Relaxed structures from a DFT study of these cases:
- the reaction HfI3* + Cl* + HI(g) → HfI4* + HCl(g) at a top Hf atom (originally bonded to 4 O and 3 Cl) on chlorinated monoclinic HfO2(-111), with 9.2 Cl per nm²
- the reaction HfI4* → Hf vacancy + HfI4(g) at a top Hf atom (originally bonded to 4 O and 3 Cl) on chlorinated monoclinic HfO2(-111), with 9.2 Cl per nm²
- the reaction Hf* + 4 Cl* → Hf vacancy + HfCl4(g) at a top Hf atom (originally bonded to 4 O and 3 Cl) on chlorinated monoclinic HfO2(-111), with 9.2 Cl per nm²
- the reaction Hf* + 4 Cl* + 4 HI(g) → Hf vacancy + HfI4(g) + 4 HCl(g) at a top Hf atom (originally bonded to 4 O and 3 Cl) on chlorinated monoclinic HfO2(-111), with 9.2 Cl per nm²
- a top Hf atom (originally bonded to 4 O and 3 Cl) carrying 3 I (the surface has 3 Cl fewer) on chlorinated monoclinic HfO2(-111), with 9.2 Cl per nm²
- a top Hf atom (originally bonded to 4 O and 3 Cl) carrying 4 I (the surface has 4 Cl fewer) on chlorinated monoclinic HfO2(-111), with 9.2 Cl per nm²

They can include metastable forms and reference structures, such as a clean host or a free molecule. Learned potentials proposed many of the starting structures, and made any amorphous part.

A slab (Cl20Hf36I4O60), relaxed in r2SCAN+rVV10 with the first 42 atoms held:
120
Lattice="11.8704 0 0 -4.9449 11.0328 0 0 0 30" pbc="T T F"
Cl 4.511 2.11 6
Cl -1.092 5.788 6.001
Cl 5.171 9.465 6
Cl -0.351 2.509 6.469
Cl 5.913 6.187 6.468
Cl 0.31 9.863 6.469
Cl 7.944 3.608 6.684
Cl 2.34 7.286 6.684
Cl -3.265 10.963 6.684
Cl 7.888 0.628 6.99
Cl 2.283 4.305 6.99
Cl -3.322 7.982 6.99
O 10.39 0.469 8.192
Hf 9.594 2.335 8.177
O 4.785 4.146 8.191
Hf 3.989 6.012 8.177
O -0.821 7.824 8.192
Hf -1.616 9.69 8.177
Hf 3.752 2.41 8.281
Hf -1.853 6.087 8.281
Hf 4.413 9.765 8.281
O 4.139 0.48 8.472
O -1.466 4.158 8.473
O 4.799 7.835 8.473
Hf 6.124 0.074 8.667
Hf 0.519 3.752 8.666
Hf 6.784 7.429 8.666
O 1.78 2.051 8.759
O 8.045 5.729 8.76
O 2.44 9.406 8.759
Hf 0.452 0.42 8.874
Hf 6.717 4.098 8.874
Hf 1.112 7.775 8.874
O 5.896 2.092 9.122
O 0.29 5.77 9.121
O 6.556 9.447 9.121
O -0.585 2.196 9.509
O 5.681 5.873 9.509
O 0.076 9.551 9.509
O 8.383 2.891 9.671
O 2.777 6.569 9.671
O -2.828 10.246 9.671
O 3.764 2.905 10.406
O -1.855 6.575 10.359
O 4.432 10.284 10.375
O 1.025 3.839 10.732
O 7.269 7.543 10.726
O 6.614 0.232 10.77
O 0.233 0.273 10.996
O 6.49 3.965 10.964
O 0.88 7.645 10.997
Hf -0.116 5.68 11.227
Hf 6.1 9.35 11.242
Hf 5.427 2.072 11.31
O 4.201 0.405 11.492
O -1.374 4.08 11.514
O 4.859 7.757 11.489
Hf -0.254 2.282 11.633
Hf 5.955 5.961 11.644
Hf 0.387 9.663 11.641
Hf 8.541 3.521 11.668
Hf -2.667 10.801 11.681
O 4.023 5.36 11.803
Hf 2.911 7.164 11.759
O -1.546 9.016 11.839
Hf 8.383 0.111 11.921
O 9.673 1.711 11.862
Hf -2.839 7.388 11.916
Hf 2.809 3.762 11.991
O 1.81 1.781 12.31
O 8.018 5.482 12.279
O 2.422 9.215 12.273
O 7.277 2.055 12.54
O 1.591 5.567 12.491
O -3.994 9.221 12.521
O -1.128 6.542 12.779
O 5.124 10.148 12.847
O 4.542 2.931 12.919
O 5.965 6.193 13.639
O -0.12 2.659 13.651
O 0.47 10.17 13.689
O 3.083 7.239 13.807
O -2.329 10.838 13.784
O 7.954 0.087 13.986
O 8.92 3.804 13.986
O 2.45 3.722 14.118
O -3.219 7.241 14.095
Hf 1.572 1.588 14.404
Hf 2.251 9.057 14.445
O 0.247 0.021 14.548
Hf 7.489 5.453 14.481
Hf 7.813 2.057 14.612
Hf -3.495 9.299 14.591
O 6.433 3.702 14.698
Hf 1.959 5.719 14.659
Hf -1.036 6.919 14.697
O 0.837 7.5 14.672
O -0.05 5.054 14.785
Hf 5.124 10.583 14.763
O 9.784 1.515 14.894
Hf 4.392 3.44 15.021
O 3.524 1.615 15.096
Hf -1.237 3.442 15.143
O -1.556 8.835 15.088
Hf -0.698 10.71 15.209
O 3.808 9.343 15.541
O 3.67 5.265 15.753
Cl 6.469 8.624 15.928
Cl 6.082 1.322 16.21
Cl -2.267 5.702 16.434
Cl 0.525 2.448 16.608
Cl 0.888 9.457 16.722
Cl -2.734 10.636 16.832
Cl 8.792 2.848 16.968
Cl 3.866 3.092 17.532
I 6.611 5.58 17.466
I 1.039 5.902 17.729
Hf 3.822 5.629 17.886
I 4.021 8.256 18.621
I 3.922 4.811 20.502

A slab (Cl20Hf36I4O60), relaxed in r2SCAN+rVV10 with the first 42 atoms held:
120
Lattice="11.8704 0 0 -4.9449 11.0328 0 0 0 30" pbc="T T F"
Cl 4.511 2.11 6
Cl -1.092 5.788 6.001
Cl 5.171 9.465 6
Cl -0.351 2.509 6.469
Cl 5.913 6.187 6.468
Cl 0.31 9.863 6.469
Cl 7.944 3.608 6.684
Cl 2.34 7.286 6.684
Cl -3.265 10.963 6.684
Cl 7.888 0.628 6.99
Cl 2.283 4.305 6.99
Cl -3.322 7.982 6.99
O 10.39 0.469 8.192
Hf 9.594 2.335 8.177
O 4.785 4.146 8.191
Hf 3.989 6.012 8.177
O -0.821 7.824 8.192
Hf -1.616 9.69 8.177
Hf 3.752 2.41 8.281
Hf -1.853 6.087 8.281
Hf 4.413 9.765 8.281
O 4.139 0.48 8.472
O -1.466 4.158 8.473
O 4.799 7.835 8.473
Hf 6.124 0.074 8.667
Hf 0.519 3.752 8.666
Hf 6.784 7.429 8.666
O 1.78 2.051 8.759
O 8.045 5.729 8.76
O 2.44 9.406 8.759
Hf 0.452 0.42 8.874
Hf 6.717 4.098 8.874
Hf 1.112 7.775 8.874
O 5.896 2.092 9.122
O 0.29 5.77 9.121
O 6.556 9.447 9.121
O -0.585 2.196 9.509
O 5.681 5.873 9.509
O 0.076 9.551 9.509
O 8.383 2.891 9.671
O 2.777 6.569 9.671
O -2.828 10.246 9.671
O -1.837 6.569 10.349
O 3.752 2.897 10.417
O 4.429 10.278 10.395
O 1.03 3.84 10.745
O 7.263 7.546 10.733
O 6.614 0.236 10.773
O 0.222 0.275 10.99
O 6.495 3.948 10.971
O 0.879 7.648 10.991
Hf -0.109 5.68 11.239
Hf 5.412 2.076 11.312
Hf 6.082 9.35 11.271
O 4.196 0.405 11.518
O -1.369 4.072 11.511
O 4.846 7.754 11.485
Hf -0.245 2.277 11.629
Hf 5.944 5.953 11.62
Hf 0.371 9.678 11.63
Hf 8.56 3.48 11.657
Hf -2.687 10.818 11.679
O 4.009 5.365 11.785
Hf 2.901 7.154 11.753
O -1.553 9.035 11.828
O 9.679 1.685 11.856
Hf -2.819 7.419 11.877
Hf 8.394 0.087 11.95
Hf 2.809 3.759 12.041
O 8.062 5.453 12.235
O 1.79 1.773 12.312
O 2.376 9.235 12.266
O 1.594 5.587 12.509
O -3.998 9.266 12.5
O 7.28 2.011 12.575
O -1.11 6.563 12.785
O 4.541 2.921 12.922
O 5.114 10.101 12.922
O 6.02 6.154 13.578
O -0.17 2.61 13.664
O 3.074 7.373 13.805
O 0.435 10.135 13.753
O -2.376 10.865 13.81
O 8.951 3.755 13.93
O 8.004 0.004 14.031
O -3.215 7.276 13.965
O 2.305 3.631 14.134
Hf 7.603 5.432 14.312
Hf 1.584 1.625 14.435
Hf 2.164 9.045 14.389
Hf 7.799 2.05 14.62
Hf -3.573 9.299 14.578
O -4.785 11.026 14.601
Hf 2.021 5.706 14.71
Hf -1.095 6.933 14.72
O 0.788 7.547 14.674
O 6.515 3.708 14.79
O -0.254 5.094 14.921
Hf 5.092 10.576 14.895
O 9.74 1.482 14.957
Hf -1.23 3.397 15.149
Hf 4.454 3.511 15.059
O 3.895 5.325 15.098
O -1.636 8.862 15.075
O 3.512 1.618 15.216
Hf -0.796 10.733 15.245
Cl 6.287 8.305 15.634
O 3.481 9.439 15.944
Cl 6.237 0.96 16.223
Cl 9.041 6.09 16.453
Cl 0.595 2.56 16.619
Cl -2.885 10.591 16.818
Cl 8.73 3.072 16.912
Cl 1.648 5.762 17.08
Cl 4.578 3.488 17.451
I 0.376 9.045 17.518
I 5.617 11.003 17.909
Hf 3.267 9.535 17.964
I 4.186 7.329 19.098
I 7.327 0.153 19.953

A slab (Cl20Hf36I4O60), relaxed in r2SCAN+rVV10 with the first 42 atoms held:
120
Lattice="11.8704 0 0 -4.9449 11.0328 0 0 0 30" pbc="T T F"
Cl 4.511 2.11 6
Cl -1.092 5.788 6.001
Cl 5.171 9.465 6
Cl -0.351 2.509 6.469
Cl 5.913 6.187 6.468
Cl 0.31 9.863 6.469
Cl 7.944 3.608 6.684
Cl 2.34 7.286 6.684
Cl -3.265 10.963 6.684
Cl 7.888 0.628 6.99
Cl 2.283 4.305 6.99
Cl -3.322 7.982 6.99
O 10.39 0.469 8.192
Hf 9.594 2.335 8.177
O 4.785 4.146 8.191
Hf 3.989 6.012 8.177
O -0.821 7.824 8.192
Hf -1.616 9.69 8.177
Hf 3.752 2.41 8.281
Hf -1.853 6.087 8.281
Hf 4.413 9.765 8.281
O 4.139 0.48 8.472
O -1.466 4.158 8.473
O 4.799 7.835 8.473
Hf 6.124 0.074 8.667
Hf 0.519 3.752 8.666
Hf 6.784 7.429 8.666
O 1.78 2.051 8.759
O 8.045 5.729 8.76
O 2.44 9.406 8.759
Hf 0.452 0.42 8.874
Hf 6.717 4.098 8.874
Hf 1.112 7.775 8.874
O 5.896 2.092 9.122
O 0.29 5.77 9.121
O 6.556 9.447 9.121
O -0.585 2.196 9.509
O 5.681 5.873 9.509
O 0.076 9.551 9.509
O 8.383 2.891 9.671
O 2.777 6.569 9.671
O -2.828 10.246 9.671
O 3.759 2.915 10.389
O -1.861 6.573 10.376
O 4.451 10.271 10.371
O 1.012 3.85 10.735
O 7.276 7.535 10.74
O 6.621 0.229 10.759
O 0.234 0.266 11.003
O 6.49 3.968 10.953
O 0.881 7.643 11.002
Hf 5.414 2.075 11.292
Hf -0.136 5.696 11.263
Hf 6.117 9.34 11.259
O 4.205 0.409 11.479
O -1.375 4.071 11.532
O 4.858 7.758 11.506
Hf -0.244 2.277 11.638
Hf 8.548 3.519 11.64
Hf 5.954 5.961 11.626
Hf 0.394 9.666 11.635
Hf -2.66 10.8 11.678
O 4.01 5.364 11.774
Hf 2.906 7.154 11.766
O -1.534 9.021 11.816
Hf 8.4 0.091 11.896
O 9.666 1.717 11.899
Hf 2.793 3.773 11.976
Hf -2.803 7.375 11.963
O 1.821 1.802 12.268
O 8.016 5.462 12.292
O 2.436 9.205 12.267
O 7.268 2.062 12.511
O 1.569 5.563 12.525
O -3.973 9.2 12.548
O -1.141 6.522 12.834
O 4.527 2.948 12.888
O 5.161 10.168 12.856
O 5.905 6.122 13.625
O -0.127 2.572 13.665
O 0.546 10.244 13.667
O 3.064 7.23 13.82
O -2.342 10.897 13.764
O 8.023 0.093 13.939
O 2.426 3.723 14.116
O 8.94 3.809 14.12
O 8.636 7.182 14.189
Hf 1.614 1.594 14.384
Hf 2.245 9.047 14.44
Hf 7.793 2.052 14.535
Hf 7.455 5.443 14.452
O 0.249 0.032 14.591
Hf -3.494 9.318 14.611
O 6.418 3.646 14.675
Hf 1.937 5.721 14.704
O 0.831 7.49 14.715
Hf -1.074 6.955 14.844
O -1.499 8.918 14.794
Hf 5.101 10.613 14.793
O -0.156 5.078 14.947
Hf 4.393 3.479 14.973
O 3.624 1.619 15.098
O 9.652 1.522 15.233
Hf -1.176 3.373 15.226
Hf -0.658 10.722 15.181
O 3.783 9.363 15.545
O 3.721 5.295 15.708
Cl 6.42 8.615 15.862
Cl 6.416 1.275 16.343
Cl 0.754 2.414 16.579
Cl 0.818 9.44 16.723
Cl -2.656 10.518 16.815
Cl -1.963 6.963 17.056
I 6.867 5.552 17.33
Cl 9.658 3.622 17.357
Cl 4.117 3.107 17.481
Hf 4.022 5.645 17.84
I 1.254 5.778 17.768
I 4.2 8.255 18.6
I 4.274 4.817 20.44

A slab (Cl20Hf36I4O60), relaxed in r2SCAN+rVV10 with the first 42 atoms held:
120
Lattice="11.8704 0 0 -4.9449 11.0328 0 0 0 30" pbc="T T F"
Cl 4.511 2.11 6
Cl -1.092 5.788 6.001
Cl 5.171 9.465 6
Cl -0.351 2.509 6.469
Cl 5.913 6.187 6.468
Cl 0.31 9.863 6.469
Cl 7.944 3.608 6.684
Cl 2.34 7.286 6.684
Cl -3.265 10.963 6.684
Cl 7.888 0.628 6.99
Cl 2.283 4.305 6.99
Cl -3.322 7.982 6.99
O 10.39 0.469 8.192
Hf 9.594 2.335 8.177
O 4.785 4.146 8.191
Hf 3.989 6.012 8.177
O -0.821 7.824 8.192
Hf -1.616 9.69 8.177
Hf 3.752 2.41 8.281
Hf -1.853 6.087 8.281
Hf 4.413 9.765 8.281
O 4.139 0.48 8.472
O -1.466 4.158 8.473
O 4.799 7.835 8.473
Hf 6.124 0.074 8.667
Hf 0.519 3.752 8.666
Hf 6.784 7.429 8.666
O 1.78 2.051 8.759
O 8.045 5.729 8.76
O 2.44 9.406 8.759
Hf 0.452 0.42 8.874
Hf 6.717 4.098 8.874
Hf 1.112 7.775 8.874
O 5.896 2.092 9.122
O 0.29 5.77 9.121
O 6.556 9.447 9.121
O -0.585 2.196 9.509
O 5.681 5.873 9.509
O 0.076 9.551 9.509
O 8.383 2.891 9.671
O 2.777 6.569 9.671
O -2.828 10.246 9.671
O 3.748 2.904 10.401
O -1.812 6.59 10.374
O 4.424 10.273 10.371
O 6.591 0.219 10.744
O 1.026 3.857 10.748
O 7.286 7.554 10.737
O 0.222 0.286 10.99
O 6.487 3.945 10.986
O 0.882 7.647 10.979
Hf -0.12 5.692 11.234
Hf 5.415 2.061 11.307
Hf 6.095 9.359 11.258
O 4.176 0.404 11.518
O -1.383 4.081 11.49
O 4.884 7.752 11.484
Hf -0.273 2.31 11.645
Hf 0.342 9.668 11.612
Hf 8.533 3.499 11.688
Hf 6.005 5.939 11.677
Hf 2.947 7.179 11.68
Hf -2.702 10.813 11.686
O 4.028 5.375 11.824
Hf 8.387 0.098 11.904
O 9.678 1.684 11.864
Hf -2.837 7.372 11.93
O -1.567 9.029 11.851
Hf 2.833 3.75 12.003
O 8.142 5.47 12.184
O 2.362 9.239 12.228
O 1.747 1.795 12.335
O 7.218 1.94 12.532
O 1.638 5.612 12.493
O -4.011 9.266 12.501
O 4.515 2.9 12.917
O -1.039 6.551 12.851
O 5.093 10.14 12.876
O 6.104 6.027 13.61
O -0.175 2.838 13.703
O 3.187 7.414 13.748
O 8.802 3.563 13.841
O 0.404 10.118 13.762
O -2.414 10.869 13.82
O -3.247 7.295 14.039
O 3.048 11.021 13.995
O 2.359 3.706 14.13
Hf 2.154 9.057 14.323
Hf 1.536 1.665 14.432
O 0.119 0.07 14.536
Hf 7.674 5.336 14.547
Hf 2.195 5.79 14.529
Hf 7.698 1.992 14.586
O 0.867 7.503 14.62
Hf -3.64 9.309 14.564
O 6.431 3.588 14.835
Hf -1.111 6.981 14.767
Hf 5.055 10.609 14.845
O 9.678 1.518 14.996
Hf 4.409 3.517 15.106
O -1.686 8.854 15.086
O 3.47 1.623 15.199
Hf -1.387 3.401 15.224
O -2.065 5.295 15.205
Hf -0.843 10.731 15.242
Cl 6.081 8.391 15.347
O 3.864 5.371 15.354
O 3.379 9.453 15.913
Cl 6.195 0.851 16.275
Cl 0.467 5.364 16.326
Cl 0.473 2.361 16.629
Cl 7.332 6.043 16.798
Cl -2.941 10.551 16.813
Cl 8.666 3.085 16.961
Cl 4.399 3.322 17.493
I 0.254 8.917 17.535
Hf 3.15 9.417 17.907
I 5.544 10.82 17.939
I 3.774 6.94 18.608
I 2.332 10.906 20.053

A slab (Cl20Hf36I4O60), relaxed in r2SCAN+rVV10 with the first 42 atoms held:
120
Lattice="11.8704 0 0 -4.9449 11.0328 0 0 0 30" pbc="T T F"
Cl 4.511 2.11 6
Cl -1.092 5.788 6.001
Cl 5.171 9.465 6
Cl -0.351 2.509 6.469
Cl 5.913 6.187 6.468
Cl 0.31 9.863 6.469
Cl 7.944 3.608 6.684
Cl 2.34 7.286 6.684
Cl -3.265 10.963 6.684
Cl 7.888 0.628 6.99
Cl 2.283 4.305 6.99
Cl -3.322 7.982 6.99
O 10.39 0.469 8.192
Hf 9.594 2.335 8.177
O 4.785 4.146 8.191
Hf 3.989 6.012 8.177
O -0.821 7.824 8.192
Hf -1.616 9.69 8.177
Hf 3.752 2.41 8.281
Hf -1.853 6.087 8.281
Hf 4.413 9.765 8.281
O 4.139 0.48 8.472
O -1.466 4.158 8.473
O 4.799 7.835 8.473
Hf 6.124 0.074 8.667
Hf 0.519 3.752 8.666
Hf 6.784 7.429 8.666
O 1.78 2.051 8.759
O 8.045 5.729 8.76
O 2.44 9.406 8.759
Hf 0.452 0.42 8.874
Hf 6.717 4.098 8.874
Hf 1.112 7.775 8.874
O 5.896 2.092 9.122
O 0.29 5.77 9.121
O 6.556 9.447 9.121
O -0.585 2.196 9.509
O 5.681 5.873 9.509
O 0.076 9.551 9.509
O 8.383 2.891 9.671
O 2.777 6.569 9.671
O -2.828 10.246 9.671
O 3.769 2.917 10.373
O -1.877 6.588 10.419
O 4.45 10.276 10.375
O 6.623 0.206 10.735
O 0.997 3.854 10.732
O 7.288 7.544 10.756
O 0.233 0.278 10.995
O 6.497 3.98 10.966
O 0.875 7.644 10.995
Hf 5.455 2.011 11.234
Hf -0.187 5.71 11.271
Hf 6.123 9.366 11.268
O 4.846 7.759 11.399
O 4.207 0.408 11.484
O -1.414 4.088 11.515
Hf -0.276 2.291 11.635
Hf 5.965 5.977 11.562
Hf 8.521 3.49 11.705
Hf 2.908 7.19 11.718
Hf 0.393 9.656 11.657
Hf -2.679 10.818 11.702
O 9.658 1.693 11.842
O 4.058 5.363 11.847
O -1.547 9.04 11.829
Hf 8.392 0.077 11.924
Hf 2.783 3.763 11.93
Hf -2.796 7.441 12.035
O 1.783 1.821 12.292
O 2.446 9.201 12.252
O 7.937 5.514 12.386
O 7.22 1.981 12.491
O 1.576 5.564 12.466
O -3.956 9.271 12.559
O 4.537 2.861 12.834
O -1.092 6.563 12.92
O 5.157 10.161 12.865
O -0.178 2.716 13.649
O 0.487 10.079 13.657
O 8.86 3.562 13.835
O 3.017 7.237 13.756
O -2.289 10.964 13.813
O 7.986 0.045 13.983
O 2.535 3.732 14.039
Cl 5.774 6.747 13.977
O -3.215 7.358 14.192
Hf 1.523 1.673 14.42
O 0.257 0.095 14.528
Hf 7.831 5.368 14.529
Hf 1.913 5.695 14.544
Hf 2.239 9.029 14.478
Hf 7.641 1.978 14.596
O 6.49 3.842 14.717
Hf -3.419 9.388 14.71
Hf 4.548 3.17 14.789
Hf 5.115 10.625 14.814
O 0.096 5.05 14.996
Hf -1.068 6.914 14.998
O 0.917 7.46 15.04
O -1.449 8.917 15.039
O 5.734 1.46 15.072
O 9.649 1.52 15.163
Hf -1.306 3.501 15.164
Hf -0.624 10.892 15.186
O 3.328 1.719 15.42
O -2.287 5.286 15.427
O 3.857 9.269 15.508
Cl 3.695 5.135 16.278
Cl 6.555 9.036 16.276
Cl 0.512 2.518 16.626
Cl 1.112 9.981 16.71
Cl 7.02 6.043 16.854
Cl -2.568 10.573 16.908
I 8.665 2.954 17.542
I -1.268 6.858 17.974
Hf 8.049 5.576 19.138
I 5.756 4.259 19.819
I 7.413 7.996 20.128
Cl 9.47 4.685 20.736

A slab (Cl20Hf36I4O60), relaxed in r2SCAN+rVV10 with the first 42 atoms held:
120
Lattice="11.8704 0 0 -4.9449 11.0328 0 0 0 30" pbc="T T F"
Cl 4.511 2.11 6
Cl -1.092 5.788 6.001
Cl 5.171 9.465 6
Cl -0.351 2.509 6.469
Cl 5.913 6.187 6.468
Cl 0.31 9.863 6.469
Cl 7.944 3.608 6.684
Cl 2.34 7.286 6.684
Cl -3.265 10.963 6.684
Cl 7.888 0.628 6.99
Cl 2.283 4.305 6.99
Cl -3.322 7.982 6.99
O 10.39 0.469 8.192
Hf 9.594 2.335 8.177
O 4.785 4.146 8.191
Hf 3.989 6.012 8.177
O -0.821 7.824 8.192
Hf -1.616 9.69 8.177
Hf 3.752 2.41 8.281
Hf -1.853 6.087 8.281
Hf 4.413 9.765 8.281
O 4.139 0.48 8.472
O -1.466 4.158 8.473
O 4.799 7.835 8.473
Hf 6.124 0.074 8.667
Hf 0.519 3.752 8.666
Hf 6.784 7.429 8.666
O 1.78 2.051 8.759
O 8.045 5.729 8.76
O 2.44 9.406 8.759
Hf 0.452 0.42 8.874
Hf 6.717 4.098 8.874
Hf 1.112 7.775 8.874
O 5.896 2.092 9.122
O 0.29 5.77 9.121
O 6.556 9.447 9.121
O -0.585 2.196 9.509
O 5.681 5.873 9.509
O 0.076 9.551 9.509
O 8.383 2.891 9.671
O 2.777 6.569 9.671
O -2.828 10.246 9.671
O 3.769 2.915 10.377
O -1.876 6.588 10.419
O 4.45 10.275 10.374
O 6.622 0.207 10.735
O 1 3.851 10.732
O 7.288 7.546 10.755
O 0.234 0.279 10.994
O 6.496 3.978 10.966
O 0.875 7.644 10.994
Hf 5.452 2.013 11.239
Hf -0.185 5.711 11.271
Hf 6.124 9.366 11.267
O 4.845 7.759 11.398
O 4.208 0.409 11.487
O -1.412 4.089 11.515
Hf -0.275 2.29 11.633
Hf 5.964 5.977 11.56
Hf 8.523 3.49 11.7
Hf 2.907 7.19 11.717
Hf 0.393 9.657 11.658
Hf -2.679 10.819 11.704
O 9.659 1.692 11.837
O 4.058 5.362 11.848
O -1.547 9.042 11.829
Hf 8.393 0.075 11.923
Hf 2.785 3.761 11.938
Hf -2.797 7.445 12.033
O 1.782 1.819 12.3
O 2.444 9.202 12.25
O 7.937 5.516 12.377
O 7.221 1.978 12.492
O 1.577 5.561 12.466
O -3.956 9.276 12.557
O 4.538 2.859 12.846
O -1.085 6.572 12.919
O 5.157 10.16 12.864
O -0.18 2.714 13.647
O 0.483 10.075 13.661
O 8.859 3.556 13.818
O 3.013 7.24 13.754
O -2.289 10.963 13.818
O 7.983 0.04 13.981
O 2.535 3.729 14.048
Cl 5.773 6.751 13.974
O -3.218 7.367 14.182
Hf 1.522 1.672 14.428
O 0.256 0.092 14.533
Hf 7.827 5.366 14.513
Hf 1.912 5.694 14.546
Hf 2.238 9.028 14.48
Hf 7.645 1.978 14.585
O 6.493 3.837 14.708
Hf -3.418 9.387 14.714
Hf 4.551 3.17 14.808
Hf 5.115 10.62 14.815
O 0.1 5.046 15
Hf -1.063 6.918 14.992
O 5.741 1.458 15.082
Hf -1.312 3.501 15.149
O 0.92 7.458 15.052
O -1.45 8.916 15.058
O 9.645 1.51 15.16
Hf -0.622 10.894 15.194
O 3.326 1.718 15.427
O -2.279 5.297 15.376
O 3.856 9.265 15.51
Cl 3.693 5.155 16.271
Cl 6.558 9.027 16.285
Cl 0.466 2.509 16.64
Cl 1.111 9.977 16.717
Cl 7.035 6.026 16.84
Cl -2.572 10.582 16.913
Cl 8.7 3.118 17.063
I -1.374 6.744 17.994
Hf 8.086 5.007 18.908
I 5.838 3.412 19.112
I 9.787 3.692 20.54
I 7.256 7.033 20.457

A slab (Cl20Hf36I4O60), relaxed in r2SCAN+rVV10 with the first 42 atoms held:
120
Lattice="11.8704 0 0 -4.9449 11.0328 0 0 0 30" pbc="T T F"
Cl 4.511 2.11 6
Cl -1.092 5.788 6.001
Cl 5.171 9.465 6
Cl -0.351 2.509 6.469
Cl 5.913 6.187 6.468
Cl 0.31 9.863 6.469
Cl 7.944 3.608 6.684
Cl 2.34 7.286 6.684
Cl -3.265 10.963 6.684
Cl 7.888 0.628 6.99
Cl 2.283 4.305 6.99
Cl -3.322 7.982 6.99
O 10.39 0.469 8.192
Hf 9.594 2.335 8.177
O 4.785 4.146 8.191
Hf 3.989 6.012 8.177
O -0.821 7.824 8.192
Hf -1.616 9.69 8.177
Hf 3.752 2.41 8.281
Hf -1.853 6.087 8.281
Hf 4.413 9.765 8.281
O 4.139 0.48 8.472
O -1.466 4.158 8.473
O 4.799 7.835 8.473
Hf 6.124 0.074 8.667
Hf 0.519 3.752 8.666
Hf 6.784 7.429 8.666
O 1.78 2.051 8.759
O 8.045 5.729 8.76
O 2.44 9.406 8.759
Hf 0.452 0.42 8.874
Hf 6.717 4.098 8.874
Hf 1.112 7.775 8.874
O 5.896 2.092 9.122
O 0.29 5.77 9.121
O 6.556 9.447 9.121
O -0.585 2.196 9.509
O 5.681 5.873 9.509
O 0.076 9.551 9.509
O 8.383 2.891 9.671
O 2.777 6.569 9.671
O -2.828 10.246 9.671
O 3.769 2.918 10.372
O -1.877 6.588 10.42
O 4.45 10.274 10.375
O 6.624 0.206 10.734
O 0.997 3.856 10.732
O 7.288 7.543 10.757
O 0.233 0.278 10.995
O 6.497 3.98 10.966
O 0.875 7.642 10.995
Hf 5.455 2.011 11.233
Hf -0.188 5.711 11.273
Hf 6.124 9.365 11.267
O 4.846 7.758 11.404
O 4.208 0.409 11.481
O -1.415 4.087 11.514
Hf -0.277 2.291 11.634
Hf 5.964 5.977 11.563
Hf 8.52 3.49 11.706
Hf 2.906 7.189 11.72
Hf 0.394 9.656 11.656
Hf -2.678 10.82 11.7
O 9.658 1.692 11.842
O 4.057 5.363 11.847
O -1.547 9.04 11.827
Hf 8.393 0.075 11.924
Hf 2.781 3.764 11.93
Hf -2.795 7.44 12.036
O 1.783 1.824 12.288
O 2.447 9.2 12.251
O 7.934 5.514 12.388
O 7.218 1.981 12.492
O 1.572 5.562 12.473
O -3.956 9.271 12.557
O 4.538 2.863 12.833
O -1.093 6.56 12.924
O 5.157 10.16 12.864
O -0.174 2.722 13.647
O 0.492 10.084 13.652
O 8.856 3.557 13.831
O 3.013 7.237 13.759
O -2.291 10.97 13.807
O 7.986 0.043 13.983
O 2.537 3.734 14.041
Cl 5.769 6.739 13.988
O -3.219 7.358 14.193
Hf 1.523 1.674 14.419
O 0.256 0.096 14.524
Hf 7.831 5.367 14.53
Hf 2.236 9.028 14.48
Hf 7.643 1.977 14.594
Hf 1.91 5.694 14.551
O 6.49 3.846 14.731
Hf -3.419 9.391 14.702
Hf 4.549 3.169 14.786
Hf 5.115 10.622 14.813
O 0.101 5.054 15.035
Hf -1.073 6.918 15.005
O 0.915 7.46 15.048
O -1.447 8.923 15.011
O 5.735 1.461 15.07
O 9.648 1.516 15.16
Hf -1.307 3.495 15.166
Hf -0.624 10.893 15.18
O 3.329 1.719 15.419
O -2.283 5.276 15.41
O 3.854 9.268 15.509
Cl 3.703 5.132 16.283
Cl 6.555 9.034 16.271
Cl 0.518 2.507 16.626
Cl 1.105 9.982 16.712
Cl 7.076 6.051 16.894
Cl -2.562 10.561 16.901
I 8.711 2.997 17.548
Cl -1.451 6.991 17.551
Hf 8.48 5.831 19.011
I 8.013 8.28 20.013
I 6.36 4.629 20.218
I -1.394 4.857 20.554
